Relaxed surfaces of HfIr2Mg2Ag (P4/mmm)

Miller indices refer to the conventional cell with roughly a = 3.2 Å, c = 9.8 Å. A slab's termination, or an adsorbate's site, needn't be the most stable one. Unless it was free, the lattice is the bulk crystal's, which may come from another functional.

A (001) slab (2 Ag, 2 Hf, 4 Ir and 4 Mg atoms), relaxed in r2SCAN with the first 6 atoms held:
12
Lattice="3.1636 0 0 0 3.1636 0 0 0 33.3344" pbc="T T F"
Hf 0 0 12.533
Ir 1.582 1.582 14.151
Mg 0 0 15.769
Ag 1.582 1.582 17.566
Mg 0 0 19.362
Ir 1.582 1.582 20.981
Ag 1.582 1.582 7.525
Mg 0 0 9.273
Ir 1.582 1.582 10.914
Hf 0 0 22.588
Ir 1.582 1.582 24.232
Mg 0 0 25.774

A (001) slab (8 Ag, 8 Hf, 16 Ir and 16 Mg atoms), relaxed in r2SCAN:
48
Lattice="3.1636 0 0 0 12.6543 0 0 0 35.1312" pbc="T T F"
Ag 1.582 8.039 7.526
Ag 1.582 10.942 7.526
Mg 0 0.006 9.237
Mg 0 6.321 9.237
Mg 0 3.164 9.34
Mg 0 9.491 9.305
Ir 1.582 1.564 10.874
Ir 1.582 4.763 10.874
Ir 1.582 7.918 10.889
Ir 1.582 11.063 10.889
Hf 0 3.164 12.5
Hf 0 6.34 12.516
Hf 0 9.491 12.525
Hf 0 12.642 12.516
Ir 1.582 1.578 14.109
Ir 1.582 4.749 14.109
Ir 1.582 7.911 14.154
Ir 1.582 11.071 14.154
Mg 0 3.164 15.746
Mg 0 0.01 15.762
Mg 0 6.317 15.762
Mg 0 9.491 15.775
Ag 1.582 1.584 17.558
Ag 1.582 4.743 17.558
Ag 1.582 7.912 17.574
Ag 1.582 11.07 17.574
Mg 0 3.164 19.356
Mg 0 6.337 19.369
Mg 0 9.491 19.385
Mg 0 12.645 19.369
Ir 1.582 1.584 20.977
Ir 1.582 4.743 20.977
Ir 1.582 7.905 21.022
Ir 1.582 11.076 21.022
Hf 0 0.013 22.615
Hf 0 3.164 22.606
Hf 0 6.315 22.615
Hf 0 9.491 22.631
Ir 1.582 1.591 24.242
Ir 1.582 4.736 24.242
Ir 1.582 7.891 24.257
Ir 1.582 11.09 24.257
Mg 0 3.164 25.826
Mg 0 9.491 25.791
Mg 0 6.334 25.895
Mg 0 12.648 25.895
Ag 1.582 1.712 27.605
Ag 1.582 4.615 27.605
